Relaxed point defects in Sm2As4O9 (P-1)

Each is one defect in a periodic cell, named by the atoms that it adds and removes. Nearby atoms may have rearranged, and its site needn't be the most stable one. Unless it was free, the lattice is the bulk crystal's, which may come from another functional.

C in place of one As atom (As23CO54Sm12, charge +1), loosely relaxed in HSE06:
90
Lattice="-2.5962 -5.6946 -9.23 -8.7206 7.3448 0.0192 0.4407 9.0043 -9.2181" pbc="T T T"
As -8.558 8.569 -17.736
O -1.642 4.751 -16.223
O -8.606 9 -16.063
As -5.558 7.115 -15.765
As -5.221 3.925 -15.702
O -2.352 0.731 -15.259
O -4.629 5.624 -15.138
O -3.951 2.979 -14.994
Sm -9.169 6.773 -14.903
Sm -10.302 10.211 -14.894
O -6.661 7.221 -14.375
O -6.295 3.812 -14.276
O -8.145 11.097 -14.323
O -9.015 8.558 -13.364
O -1.766 4.868 -13.349
O -8.618 5.197 -13.226
Sm -5.06 2.092 -13.034
Sm -6.831 9.428 -12.995
C -3.62 8.202 -12.812
Sm -7.977 12.835 -12.755
Sm -6.026 5.581 -12.722
O -4.417 9.193 -12.711
O -2.514 2.316 -12.574
O -3.933 6.989 -12.637
O -10.695 6.826 -12.449
O -4.227 4.205 -12.31
O -6.087 11.516 -12.29
As -2.555 4.163 -11.94
As -9.987 8.467 -11.911
As -9.717 5.312 -11.847
O -6.629 3.261 -11.631
O -8.525 10.564 -11.621
O -4.793 0.322 -11.516
O -6.814 7.602 -11.523
O -4.565 -1.884 -10.321
O -6.388 5.429 -10.329
O -8.245 12.72 -10.337
As -7.014 3.724 -10.019
As -8.765 10.997 -9.953
As -5.181 -0.199 -9.899
As -0.252 7.017 -9.914
As -7.033 7.099 -9.872
O -7.291 10.274 -9.25
O -3.805 -4.286 -9.052
O -5.644 3.044 -9.074
O -5.55 7.7 -9.075
O -3.769 0.349 -8.942
O -7.577 14.957 -8.939
As -2.154 -3.72 -8.663
As -4.01 3.606 -8.611
As -5.772 10.886 -8.53
As -2.176 -0.35 -8.445
As -4.016 7.019 -8.44
O -2.676 -2.071 -8.059
O -4.534 5.287 -8.1
O -6.45 12.545 -8.09
O -4.009 3.125 -6.94
O -5.959 10.415 -6.869
O -2.235 0.072 -6.772
O -4.201 7.405 -6.761
As -7.491 2.265 -6.503
As -0.704 2.266 -6.454
As -1.093 5.447 -6.517
As -7.964 5.452 -6.508
O -4.639 -0.929 -6.106
O -6.619 6.432 -6.063
O -6.99 3.978 -5.896
O -0.149 3.981 -5.883
O -6.232 1.333 -5.767
Sm -4.717 5.145 -5.696
O -8.2 8.669 -5.67
Sm -2.809 -2.334 -5.649
Sm -3.937 1.257 -5.57
Sm -5.896 8.564 -5.426
O -1.808 2.148 -5.053
O -9.092 5.5 -5.121
O -2.22 5.562 -5.149
O -2.85 -0.542 -4.066
O -4.582 6.85 -4.092
O -4.125 3.49 -4.044
Sm -0.507 0.475 -3.68
Sm -1.638 3.898 -3.492
O -6.922 7.683 -3.409
O -6.225 5.003 -3.245
O -8.454 10.005 -3.039
As -5.217 3.552 -2.651
As -5.684 6.723 -2.691
O -2.086 1.654 -2.4
O -9.079 5.906 -2.286
As -2.561 2.07 -0.808

C in place of one As atom (As23CO54Sm12, atomic moments summing to 0.6 μB), loosely relaxed in HSE06:
90
Lattice="-2.5962 -5.6946 -9.23 -8.7206 7.3448 0.0192 0.4407 9.0043 -9.2181" pbc="T T T"
As -8.626 8.62 -17.723
O -1.681 4.718 -16.146
O -8.643 9.042 -16.048
As -5.55 7.107 -15.787
As -5.197 3.925 -15.701
O -2.32 0.703 -15.309
O -4.604 5.635 -15.153
O -3.937 2.986 -14.977
Sm -9.142 6.769 -14.914
Sm -10.335 10.183 -14.714
O -6.656 7.217 -14.397
O -6.257 3.827 -14.268
O -8.151 11.11 -14.298
O -8.595 5.131 -13.26
O -8.998 8.495 -13.344
O -1.697 5.072 -13.243
Sm -4.936 2.145 -12.954
Sm -6.846 9.432 -13.001
C -3.639 8.251 -12.869
O -4.41 9.261 -12.755
O -2.627 1.981 -12.718
Sm -6.014 5.586 -12.72
O -4 7.05 -12.731
Sm -7.981 12.839 -12.726
O -10.674 6.678 -12.466
O -4.174 4.313 -12.256
O -6.062 11.528 -12.281
As -10.106 8.389 -11.951
As -9.691 5.212 -11.874
As -2.606 4.847 -11.701
O -6.581 3.285 -11.616
O -8.419 10.558 -11.618
O -4.83 0.248 -11.518
O -6.736 7.627 -11.511
O -4.536 -1.947 -10.323
O -6.432 5.446 -10.312
O -8.394 12.714 -10.324
As -7.024 3.727 -10.016
As -8.936 10.964 -10.024
As -5.166 -0.272 -9.895
As -0.333 7.044 -9.934
As -7.121 7.107 -9.901
O -3.813 -4.336 -9.025
O -3.73 0.297 -8.982
O -5.66 3.071 -9.047
O -7.569 10.345 -9.019
O -5.741 7.687 -8.922
O -7.676 14.934 -8.905
As -2.153 -3.814 -8.602
As -4.015 3.646 -8.638
As -5.919 10.878 -8.584
As -2.144 -0.402 -8.463
As -4.11 7.059 -8.478
O -2.638 -2.124 -8.072
O -4.539 5.313 -8.093
O -6.433 12.575 -8.085
O -3.967 3.14 -6.974
O -5.905 10.427 -6.905
O -2.224 0.03 -6.793
O -4.165 7.441 -6.791
As -7.521 2.276 -6.497
As -0.681 2.251 -6.478
As -1.066 5.423 -6.538
As -7.909 5.47 -6.497
O -4.642 -0.91 -6.153
O -6.559 6.429 -6.028
O -6.972 3.978 -5.901
O -0.127 3.951 -5.897
O -6.245 1.344 -5.79
Sm -2.79 -2.322 -5.659
Sm -4.652 5.165 -5.681
O -8.163 8.654 -5.712
Sm -3.932 1.268 -5.62
Sm -5.849 8.58 -5.439
O -2.192 5.525 -5.17
O -1.786 2.114 -5.072
O -9.047 5.531 -5.123
O -2.856 -0.523 -4.094
O -4.093 3.465 -4.079
O -4.51 6.874 -4.1
Sm -9.19 7.786 -3.699
Sm -1.605 3.861 -3.514
O -6.871 7.679 -3.427
O -6.163 5.01 -3.266
O -8.44 9.911 -3.054
As -5.175 3.549 -2.675
As -5.619 6.731 -2.713
O -2.06 1.594 -2.399
O -9.043 5.917 -2.287
As -2.546 2.016 -0.816

C in place of one As atom (As23CO54Sm12, charge -1), loosely relaxed in HSE06:
90
Lattice="-2.5962 -5.6946 -9.23 -8.7206 7.3448 0.0192 0.4407 9.0043 -9.2181" pbc="T T T"
As -8.841 8.432 -17.766
O -1.691 4.692 -16.143
O -8.689 8.964 -16.113
As -5.558 7.114 -15.774
As -5.17 3.926 -15.662
O -2.333 0.697 -15.201
O -4.587 5.646 -15.154
O -3.898 3.01 -14.919
Sm -9.114 6.743 -14.941
Sm -10.305 10.164 -14.69
O -6.622 7.243 -14.358
O -8.134 11.12 -14.361
O -6.202 3.836 -14.207
O -8.972 8.471 -13.346
O -8.552 5.149 -13.197
O -1.676 5.15 -13.224
Sm -6.857 9.465 -12.988
Sm -4.885 2.19 -12.894
C -3.649 8.269 -12.904
O -4.04 7.076 -12.789
O -4.399 9.292 -12.779
O -2.588 1.989 -12.661
Sm -5.986 5.606 -12.672
Sm -8.007 12.861 -12.733
O -10.668 6.667 -12.438
O -6.088 11.552 -12.272
O -4.099 4.33 -12.146
As -10.066 8.358 -11.947
As -9.679 5.203 -11.846
O -8.546 10.652 -11.775
O -6.549 3.328 -11.586
As -2.589 5.107 -11.65
O -4.822 0.242 -11.525
O -6.692 7.702 -11.46
O -4.518 -1.969 -10.354
As -9.547 11.06 -10.408
O -8.74 12.757 -10.403
O -6.43 5.499 -10.289
As -6.999 3.784 -9.99
As -0.49 7.141 -10.033
As -5.118 -0.294 -9.904
As -7.082 7.204 -9.844
O -3.824 -4.342 -9.018
O -3.645 0.272 -9.044
O -5.629 3.103 -9.04
O -5.653 7.69 -8.887
O -7.873 14.855 -8.869
As -2.148 -3.871 -8.606
As -3.986 3.667 -8.627
O -7.636 9.892 -8.603
As -2.079 -0.43 -8.474
As -6.152 10.672 -8.523
As -4.038 7.066 -8.44
O -2.583 -2.157 -8.11
O -4.494 5.323 -8.066
O -6.756 12.466 -8.062
O -3.942 3.137 -6.975
O -2.204 -0.024 -6.802
O -4.11 7.438 -6.751
O -5.737 10.484 -6.783
As -0.618 2.256 -6.558
As -7.48 2.276 -6.535
As -1.03 5.422 -6.542
As -7.862 5.483 -6.525
O -4.629 -0.9 -6.199
O -6.936 3.98 -5.951
O -6.52 6.434 -6.018
O -0.098 3.94 -5.916
O -6.22 1.353 -5.788
Sm -2.781 -2.315 -5.694
Sm -4.616 5.174 -5.651
O -8.117 8.662 -5.749
Sm -3.892 1.271 -5.632
Sm -5.807 8.604 -5.443
O -9.018 5.534 -5.168
O -2.192 5.471 -5.194
O -1.743 2.099 -5.101
O -2.856 -0.528 -4.113
O -4.089 3.441 -4.073
O -4.46 6.893 -4.073
Sm -9.156 7.8 -3.763
Sm -1.586 3.834 -3.559
O -6.833 7.702 -3.436
O -6.129 5.025 -3.286
O -8.415 9.906 -3.078
As -5.177 3.549 -2.67
As -5.596 6.745 -2.71
O -2.03 1.563 -2.414
O -8.982 5.971 -2.33
As -2.538 1.997 -0.842
